Relaxed point defects in Lu2O2Se (P-3m1)

Each is one defect in a periodic cell, named by the atoms that it adds and removes. Nearby atoms may have rearranged, and its site needn't be the most stable one. Unless it was free, the lattice is the bulk crystal's, which may come from another functional.

N in place of one O atom (Lu24NO23Se12, charge +1), loosely relaxed in r2SCAN+rVV10:
60
Lattice="7.4568 0 -6.6568 -3.7284 6.4577 -6.6568 3.7284 6.4577 6.6568" pbc="T T T"
O 1.828 5.252 -9.182
O 5.587 5.418 -9.108
Lu 1.672 7.36 -8.657
N 3.332 8.832 -8.682
Lu 3.737 4.286 -8.586
Lu 5.504 7.564 -8.45
Se 2.258 9.461 -7.063
Se 1.859 3.234 -6.655
Se 5.6 3.236 -6.659
Se 7.455 0.011 -6.638
Se 3.697 6.389 -6.625
Se -0.051 6.454 -6.615
Se 5.646 9.724 -6.644
Lu 5.593 11.786 -4.756
Lu 3.706 2.161 -4.744
Lu 7.355 2.201 -4.737
Lu -1.9 5.414 -4.675
Lu 1.855 5.384 -4.722
Lu 5.609 5.394 -4.747
Lu 3.763 8.57 -4.72
Lu 7.486 8.613 -4.733
Lu -0.102 8.538 -4.636
O 5.576 1.025 -4.181
O -0.022 4.335 -4.158
O 3.745 4.299 -4.182
O 7.532 4.328 -4.197
O 5.619 7.548 -4.183
O 1.83 7.575 -4.19
O 3.677 10.716 -4.217
O 7.481 10.76 -4.161
O -2.057 7.628 -4.02
O 9.475 5.424 -2.557
O 3.664 2.136 -2.519
O 0.009 2.193 -2.493
O 1.891 5.389 -2.498
O 5.607 5.431 -2.53
O -0.052 8.574 -2.452
O 3.727 8.579 -2.493
O 7.487 8.603 -2.492
O 1.88 11.852 -2.494
Lu 3.768 4.294 -1.985
Lu 7.548 4.531 -2.018
Lu 9.37 7.562 -1.951
Lu 1.826 1.083 -1.923
Lu 0.011 4.336 -1.929
Lu 1.859 7.526 -1.934
Lu 5.607 7.553 -1.939
Lu 0.052 10.739 -1.936
Lu 3.699 10.706 -1.939
Se 1.927 3.222 0.006
Se 3.789 6.406 -0.02
Se 0.018 6.46 0.002
Se 7.475 6.481 -0.002
Se 1.882 9.689 0
Lu 1.948 5.388 1.876
Lu 3.73 8.637 1.92
Lu 5.622 5.426 1.952
O 3.847 4.213 2.415
O 1.896 7.54 2.462
O 5.572 7.532 2.482

N in place of one O atom (Lu48NO47Se24, charge -1), relaxed in r2SCAN+rVV10:
120
Lattice="11.1851 6.4577 0 0 12.9155 0 0 0 13.3135" pbc="T T T"
Se 1.874 3.233 0
Se 9.313 9.691 -0.001
Se -0.001 12.905 0
Lu 1.867 5.384 1.938
Lu 5.594 5.381 1.936
Lu 0.002 8.611 1.936
Lu 3.729 8.61 1.937
Lu 7.456 8.609 1.937
Lu 1.868 11.835 1.937
Lu 5.595 11.839 1.936
Lu 9.322 11.842 1.937
Lu 3.733 15.066 1.937
Lu 7.459 15.067 1.938
Lu 9.319 18.294 1.938
Lu 0.002 2.153 1.998
O 3.737 4.308 2.485
O 7.451 4.301 2.49
O 0.001 4.364 2.458
O 1.865 7.541 2.49
O 5.588 7.531 2.49
O 9.272 7.504 2.458
O 0.001 10.755 2.485
O 3.736 10.759 2.49
O 7.451 10.766 2.485
O 1.916 13.961 2.458
O 5.599 13.988 2.49
O 9.323 13.998 2.49
N 0.001 2.153 4.167
O 3.74 2.165 4.168
O 1.883 5.385 4.168
O 5.596 5.384 4.17
O 0.001 8.607 4.17
O 3.729 8.61 4.171
O 7.447 8.623 4.168
O 1.86 11.821 4.167
O 5.591 11.841 4.17
O 9.304 11.843 4.167
O 7.457 15.067 4.171
O 9.326 18.279 4.168
Lu 1.826 1.097 4.709
Lu 0 4.262 4.708
Lu 3.725 4.302 4.722
Lu 7.463 4.31 4.726
Lu 1.863 7.525 4.727
Lu 5.602 7.538 4.726
Lu 9.361 7.555 4.709
Lu 0 10.769 4.722
Lu 3.723 10.769 4.727
Lu 7.463 10.76 4.722
Lu 5.584 13.995 4.726
Lu 9.324 13.983 4.725
Se 1.88 3.238 6.685
Se 5.598 3.233 6.661
Se 0 6.461 6.661
Se 3.737 6.46 6.661
Se 7.453 6.456 6.662
Se 1.865 9.68 6.661
Se 5.59 9.691 6.661
Se 9.308 9.695 6.685
Se 0 12.894 6.684
Se 3.734 12.913 6.662
Se 7.451 12.919 6.661
Se 9.323 16.136 6.661
Lu 0.002 2.151 8.583
Lu 3.727 2.155 8.586
Lu 1.866 5.378 8.585
Lu 5.599 5.384 8.586
Lu 0.002 8.603 8.586
Lu 3.731 8.61 8.587
Lu 7.462 8.613 8.585
Lu 1.862 11.841 8.585
Lu 5.589 11.842 8.585
Lu 9.323 11.835 8.585
Lu 7.458 15.068 8.587
Lu 9.327 18.298 8.585
O 1.868 7.535 9.148
O 5.592 7.536 9.148
O 3.729 10.76 9.148
O 5.596 13.993 9.149
O 9.319 13.992 9.148
O 7.459 17.218 9.148
O 0.001 4.307 9.153
O 3.736 4.309 9.152
O 9.32 7.532 9.153
O 0.001 10.754 9.152
O 7.451 10.767 9.152
O 1.868 13.991 9.154
O 0.001 2.152 10.823
O 3.731 2.155 10.823
O 1.867 5.382 10.822
O 5.596 5.383 10.821
O 0.001 8.606 10.821
O 3.73 8.611 10.821
O 7.456 8.613 10.822
O 1.864 11.838 10.822
O 5.591 11.84 10.821
O 9.321 11.839 10.822
O 7.457 15.068 10.822
O 9.324 18.295 10.822
Lu 1.863 1.077 11.387
Lu 0.001 4.303 11.387
Lu 3.729 4.306 11.384
Lu 7.459 4.307 11.38
Lu 1.865 7.533 11.38
Lu 5.595 7.534 11.38
Lu 9.322 7.535 11.387
Lu 0.001 10.762 11.383
Lu 3.727 10.765 11.38
Lu 7.458 10.764 11.383
Lu 5.592 13.991 11.381
Lu 9.322 13.991 11.381
Se 5.595 3.23 13.309
Se 0.002 6.466 13.305
Se 3.73 6.459 13.309
Se 7.45 6.452 13.304
Se 1.866 9.685 13.308
Se 5.592 9.688 13.309
Se 3.738 12.91 13.304
Se 7.456 12.916 13.309
Se 9.322 16.143 13.309
